Relaxed structures from a DFT study of MeOH adsorbed on bare Pd(111)

They can include metastable forms and reference structures, such as a clean host or a free molecule. Learned potentials proposed many of the starting structures, and made any amorphous part.

A slab (CH4OPd64), relaxed in r2SCAN+rVV10 with the first 32 atoms held:
70
Lattice="11.0037 0 0 -5.5019 9.5295 0 0 0 24" pbc="T T F"
Pd 0 1.589 5
Pd 2.751 1.589 5
Pd 5.503 1.589 5
Pd 8.254 1.589 5
Pd -1.375 3.971 5
Pd 1.375 3.971 5
Pd 4.127 3.971 5
Pd 6.878 3.971 5
Pd -2.751 6.354 5
Pd 0 6.354 5
Pd 2.751 6.354 5
Pd 5.503 6.354 5
Pd -4.127 8.736 5
Pd -1.375 8.736 5
Pd 1.375 8.736 5
Pd 4.127 8.736 5
Pd 1.375 0.794 7.246
Pd 4.127 0.794 7.246
Pd 6.878 0.794 7.246
Pd 9.629 0.794 7.246
Pd 0 3.177 7.246
Pd 2.751 3.177 7.246
Pd 5.503 3.177 7.246
Pd 8.254 3.177 7.246
Pd -1.375 5.559 7.246
Pd 1.375 5.559 7.246
Pd 4.127 5.559 7.246
Pd 6.878 5.559 7.246
Pd -2.751 7.942 7.246
Pd 0 7.942 7.246
Pd 2.751 7.942 7.246
Pd 5.503 7.942 7.246
Pd 1.379 2.389 9.496
Pd 4.13 2.378 9.479
Pd 6.879 2.381 9.48
Pd 9.629 2.378 9.479
Pd -2.75 4.764 9.477
Pd 0.007 4.759 9.491
Pd 2.746 4.758 9.491
Pd 5.504 4.764 9.477
Pd -4.123 7.145 9.481
Pd -1.375 7.145 9.477
Pd 1.378 7.147 9.478
Pd 4.131 7.144 9.475
Pd -5.498 9.527 9.477
Pd -2.75 9.528 9.479
Pd 0.001 9.527 9.48
Pd 2.753 9.527 9.481
Pd 0.004 1.563 11.733
Pd 2.772 1.563 11.735
Pd 5.517 1.576 11.741
Pd 8.262 1.577 11.739
Pd -1.379 3.961 11.729
Pd 4.156 3.959 11.728
Pd 6.89 3.961 11.74
Pd -2.74 6.343 11.742
Pd 5.516 6.343 11.738
Pd 0.004 6.354 11.729
Pd 2.771 6.358 11.726
Pd -4.114 8.721 11.738
Pd -1.363 8.723 11.739
Pd 1.387 8.727 11.74
Pd 4.139 8.725 11.736
Pd 1.39 3.952 11.781
O 1.275 4.057 14.057
H 0.432 4.52 14.158
H 2.382 5.823 14.309
H 3.236 4.279 14.547
C 2.302 4.811 14.724
H 2.095 4.854 15.796

A slab (CH4OPd64), relaxed in r2SCAN+rVV10 with the first 32 atoms held:
70
Lattice="11.0037 0 0 -5.5019 9.5295 0 0 0 24" pbc="T T F"
Pd 0 1.589 5
Pd 2.751 1.589 5
Pd 5.503 1.589 5
Pd 8.254 1.589 5
Pd -1.375 3.971 5
Pd 1.375 3.971 5
Pd 4.127 3.971 5
Pd 6.878 3.971 5
Pd -2.751 6.354 5
Pd 0 6.354 5
Pd 2.751 6.354 5
Pd 5.503 6.354 5
Pd -4.127 8.736 5
Pd -1.375 8.736 5
Pd 1.375 8.736 5
Pd 4.127 8.736 5
Pd 1.375 0.794 7.246
Pd 4.127 0.794 7.246
Pd 6.878 0.794 7.246
Pd 9.629 0.794 7.246
Pd 0 3.177 7.246
Pd 2.751 3.177 7.246
Pd 5.503 3.177 7.246
Pd 8.254 3.177 7.246
Pd -1.375 5.559 7.246
Pd 1.375 5.559 7.246
Pd 4.127 5.559 7.246
Pd 6.878 5.559 7.246
Pd -2.751 7.942 7.246
Pd 0 7.942 7.246
Pd 2.751 7.942 7.246
Pd 5.503 7.942 7.246
Pd 2.751 0.001 9.48
Pd 5.5 0 9.479
Pd 8.253 0.008 9.492
Pd 1.376 2.384 9.477
Pd 4.127 2.383 9.478
Pd 6.885 2.378 9.497
Pd 9.623 2.379 9.491
Pd -2.752 4.766 9.479
Pd 0.002 4.764 9.476
Pd 2.751 4.764 9.48
Pd 5.501 4.763 9.478
Pd -4.127 7.147 9.48
Pd -1.375 7.147 9.48
Pd 1.377 7.146 9.476
Pd 4.125 7.146 9.476
Pd -5.5 9.528 9.479
Pd 0.02 1.584 11.732
Pd 2.755 1.583 11.739
Pd 5.492 1.583 11.734
Pd -1.36 3.979 11.729
Pd 1.384 3.965 11.74
Pd 4.13 3.967 11.739
Pd 6.876 3.979 11.734
Pd 0.007 6.346 11.737
Pd 2.757 6.345 11.738
Pd 5.509 6.349 11.738
Pd -2.744 6.351 11.739
Pd -4.117 8.73 11.741
Pd -1.372 8.728 11.739
Pd 1.371 8.715 11.727
Pd 4.142 8.717 11.727
Pd 8.252 1.585 11.781
O 8.39 1.632 14.06
H 9.246 2.069 14.167
H 3.733 9.258 14.329
H 1.972 9.408 14.535
C 8.432 0.359 14.729
H 8.564 0.508 15.803

A slab (CH4OPd64), relaxed in r2SCAN+rVV10 with the first 32 atoms held:
70
Lattice="11.0037 0 0 -5.5019 9.5295 0 0 0 24" pbc="T T F"
Pd 0 1.589 5
Pd 2.751 1.589 5
Pd 5.503 1.589 5
Pd 8.254 1.589 5
Pd -1.375 3.971 5
Pd 1.375 3.971 5
Pd 4.127 3.971 5
Pd 6.878 3.971 5
Pd -2.751 6.354 5
Pd 0 6.354 5
Pd 2.751 6.354 5
Pd 5.503 6.354 5
Pd -4.127 8.736 5
Pd -1.375 8.736 5
Pd 1.375 8.736 5
Pd 4.127 8.736 5
Pd 1.375 0.794 7.246
Pd 4.127 0.794 7.246
Pd 6.878 0.794 7.246
Pd 9.629 0.794 7.246
Pd 0 3.177 7.246
Pd 2.751 3.177 7.246
Pd 5.503 3.177 7.246
Pd 8.254 3.177 7.246
Pd -1.375 5.559 7.246
Pd 1.375 5.559 7.246
Pd 4.127 5.559 7.246
Pd 6.878 5.559 7.246
Pd -2.751 7.942 7.246
Pd 0 7.942 7.246
Pd 2.751 7.942 7.246
Pd 5.503 7.942 7.246
Pd 0.002 0.001 9.481
Pd 2.751 0 9.478
Pd 5.505 0.007 9.491
Pd 8.257 0.001 9.48
Pd -1.375 2.384 9.478
Pd 1.377 2.385 9.476
Pd 4.136 2.38 9.492
Pd 6.872 2.378 9.496
Pd -2.748 4.764 9.477
Pd 0.002 4.766 9.481
Pd 2.752 4.765 9.477
Pd 5.505 4.768 9.479
Pd -4.123 7.148 9.481
Pd -1.372 7.147 9.476
Pd 1.377 7.147 9.477
Pd 4.128 7.148 9.48
Pd 0.012 1.585 11.739
Pd 2.747 1.585 11.726
Pd 8.281 1.586 11.735
Pd -1.36 3.97 11.738
Pd 1.386 3.97 11.74
Pd 4.132 3.984 11.728
Pd 6.899 3.984 11.734
Pd 0.013 6.35 11.74
Pd -2.736 6.352 11.736
Pd 2.763 6.352 11.739
Pd 5.515 6.355 11.739
Pd -4.115 8.731 11.74
Pd -1.369 8.72 11.729
Pd 1.395 8.72 11.731
Pd 4.141 8.732 11.741
Pd 5.52 1.592 11.782
O 5.482 1.447 14.059
H 5.519 0.487 14.168
H 3.399 1.486 14.322
H 4.279 3.018 14.529
C 4.309 1.948 14.724
H 4.385 1.767 15.799

A slab (CH4OPd64), relaxed in rev-vdW-DF2 with the first 32 atoms held:
70
Lattice="11.0752 0 0 -5.5376 9.5914 0 0 0 24.156" pbc="T T F"
Pd 0 1.599 5.033
Pd 2.769 1.599 5.033
Pd 5.539 1.599 5.033
Pd 8.308 1.599 5.033
Pd -1.384 3.997 5.033
Pd 1.384 3.997 5.033
Pd 4.154 3.997 5.033
Pd 6.923 3.997 5.033
Pd -2.769 6.395 5.033
Pd 0 6.395 5.033
Pd 2.769 6.395 5.033
Pd 5.539 6.395 5.033
Pd -4.154 8.793 5.033
Pd -1.384 8.793 5.033
Pd 1.384 8.793 5.033
Pd 4.154 8.793 5.033
Pd 1.384 0.799 7.293
Pd 4.154 0.799 7.293
Pd 6.923 0.799 7.293
Pd 9.692 0.799 7.293
Pd 0 3.198 7.293
Pd 2.769 3.198 7.293
Pd 5.539 3.198 7.293
Pd 8.308 3.198 7.293
Pd -1.384 5.595 7.293
Pd 1.384 5.595 7.293
Pd 4.154 5.595 7.293
Pd 6.923 5.595 7.293
Pd -2.769 7.994 7.293
Pd 0 7.994 7.293
Pd 2.769 7.994 7.293
Pd 5.539 7.994 7.293
Pd 0 0.001 9.537
Pd 2.765 0.002 9.538
Pd 5.535 0.001 9.54
Pd 8.304 0.001 9.541
Pd 4.152 2.397 9.538
Pd 6.92 2.4 9.54
Pd 9.687 2.397 9.538
Pd 5.535 4.798 9.537
Pd 8.303 4.798 9.537
Pd -4.154 7.195 9.541
Pd -1.389 7.194 9.537
Pd 1.382 7.197 9.537
Pd 4.153 7.194 9.534
Pd 1.383 2.408 9.555
Pd 0.003 4.793 9.551
Pd 2.759 4.792 9.551
Pd -0.005 1.582 11.802
Pd 2.78 1.583 11.805
Pd 5.544 1.593 11.811
Pd 8.307 1.594 11.81
Pd -1.395 3.993 11.799
Pd 4.172 3.992 11.798
Pd 6.926 3.994 11.81
Pd -2.766 6.391 11.813
Pd -0.004 6.401 11.8
Pd 2.779 6.406 11.795
Pd 5.543 6.391 11.809
Pd -4.15 8.785 11.809
Pd -1.381 8.787 11.81
Pd 1.387 8.791 11.811
Pd 4.157 8.788 11.807
Pd 1.391 3.987 11.859
O 1.246 4.059 14.171
H 0.397 4.533 14.261
H 2.386 5.807 14.499
H 3.204 4.23 14.74
C 2.269 4.783 14.892
H 2.02 4.81 15.964

A slab (CH4OPd64), relaxed in vdW-DF2 with the first 32 atoms held:
70
Lattice="11.5682 0 0 -5.7841 10.0183 0 0 0 25.2312" pbc="T T F"
Pd 0 1.671 5.256
Pd 2.892 1.671 5.256
Pd 5.785 1.671 5.256
Pd 8.677 1.671 5.256
Pd -1.446 4.175 5.256
Pd 1.445 4.175 5.256
Pd 4.339 4.175 5.256
Pd 7.231 4.175 5.256
Pd -2.892 6.68 5.256
Pd 0 6.68 5.256
Pd 2.892 6.68 5.256
Pd 5.785 6.68 5.256
Pd -4.339 9.184 5.256
Pd -1.446 9.184 5.256
Pd 1.445 9.184 5.256
Pd 4.339 9.184 5.256
Pd 1.445 0.835 7.618
Pd 4.339 0.835 7.618
Pd 7.231 0.835 7.618
Pd 10.123 0.835 7.618
Pd 0 3.34 7.618
Pd 2.892 3.34 7.618
Pd 5.785 3.34 7.618
Pd 8.677 3.34 7.618
Pd -1.446 5.844 7.618
Pd 1.445 5.844 7.618
Pd 4.339 5.844 7.618
Pd 7.231 5.844 7.618
Pd -2.892 8.349 7.618
Pd 0 8.349 7.618
Pd 2.892 8.349 7.618
Pd 5.785 8.349 7.618
Pd 0.002 0.001 9.959
Pd 2.89 0.001 9.96
Pd 5.783 0 9.962
Pd 8.676 0 9.963
Pd 1.447 2.516 9.98
Pd 4.339 2.503 9.96
Pd 7.23 2.506 9.962
Pd 10.121 2.503 9.96
Pd -2.892 5.011 9.957
Pd 0.007 5.005 9.977
Pd 2.883 5.003 9.976
Pd 5.783 5.011 9.957
Pd -4.338 7.514 9.962
Pd -1.448 7.513 9.958
Pd 1.445 7.516 9.958
Pd 4.34 7.513 9.955
Pd -0.001 1.647 12.322
Pd 2.91 1.648 12.325
Pd 5.796 1.662 12.334
Pd 8.681 1.663 12.332
Pd -1.456 4.169 12.321
Pd 4.367 4.168 12.318
Pd 7.239 4.169 12.332
Pd -2.885 6.674 12.334
Pd 0 6.687 12.322
Pd 2.909 6.692 12.313
Pd 5.795 6.674 12.332
Pd -4.329 9.173 12.331
Pd -1.437 9.176 12.332
Pd 1.453 9.18 12.333
Pd 4.347 9.177 12.329
Pd 1.458 4.163 12.385
O 1.328 4.187 14.828
H 0.486 4.647 14.982
H 2.491 5.903 15.271
H 3.3 4.32 15.384
C 2.382 4.865 15.594
H 2.152 4.816 16.659

A slab (CH4OPd64), relaxed in RPBE with the first 32 atoms held:
70
Lattice="11.2557 0 0 -5.6278 9.7477 0 0 0 24.5496" pbc="T T F"
Pd 0 1.625 5.114
Pd 2.814 1.625 5.114
Pd 5.629 1.625 5.114
Pd 8.443 1.625 5.114
Pd -1.406 4.062 5.114
Pd 1.407 4.062 5.114
Pd 4.221 4.062 5.114
Pd 7.036 4.062 5.114
Pd -2.814 6.5 5.114
Pd 0 6.5 5.114
Pd 2.814 6.5 5.114
Pd 5.629 6.5 5.114
Pd -4.221 8.936 5.114
Pd -1.407 8.936 5.114
Pd 1.407 8.936 5.114
Pd 4.221 8.936 5.114
Pd 1.407 0.812 7.412
Pd 4.221 0.812 7.412
Pd 7.035 0.812 7.412
Pd 9.85 0.812 7.412
Pd 0 3.25 7.412
Pd 2.814 3.25 7.412
Pd 5.629 3.25 7.412
Pd 8.443 3.25 7.412
Pd -1.407 5.686 7.412
Pd 1.406 5.686 7.412
Pd 4.221 5.686 7.412
Pd 7.035 5.686 7.412
Pd -2.814 8.124 7.412
Pd 0 8.124 7.412
Pd 2.814 8.124 7.412
Pd 5.629 8.124 7.412
Pd -0.002 0.003 9.691
Pd 2.809 0.003 9.691
Pd 5.623 0.002 9.693
Pd 8.438 0.002 9.693
Pd 1.403 2.448 9.704
Pd 4.218 2.438 9.69
Pd 7.031 2.44 9.692
Pd 9.844 2.438 9.69
Pd 0.003 4.872 9.704
Pd 2.802 4.872 9.704
Pd 5.623 4.877 9.69
Pd 8.438 4.878 9.689
Pd -1.412 7.312 9.69
Pd 1.403 7.315 9.689
Pd 4.218 7.312 9.688
Pd 7.031 7.313 9.693
Pd -0.006 1.617 11.989
Pd 2.82 1.617 11.989
Pd 5.63 1.624 11.996
Pd 8.439 1.624 11.995
Pd -1.418 4.062 11.984
Pd 4.231 4.062 11.987
Pd 7.035 4.062 11.995
Pd -2.814 6.499 11.997
Pd -0.004 6.507 11.988
Pd 2.818 6.508 11.985
Pd 5.629 6.499 11.995
Pd -4.221 8.933 11.995
Pd -1.407 8.934 11.996
Pd 1.406 8.937 11.996
Pd 4.221 8.934 11.994
Pd 1.411 4.061 12.055
O 1.138 4.057 14.739
H 0.415 4.705 14.754
H 2.554 5.492 15.392
H 2.969 3.766 15.608
C 2.158 4.501 15.663
H 1.767 4.528 16.693
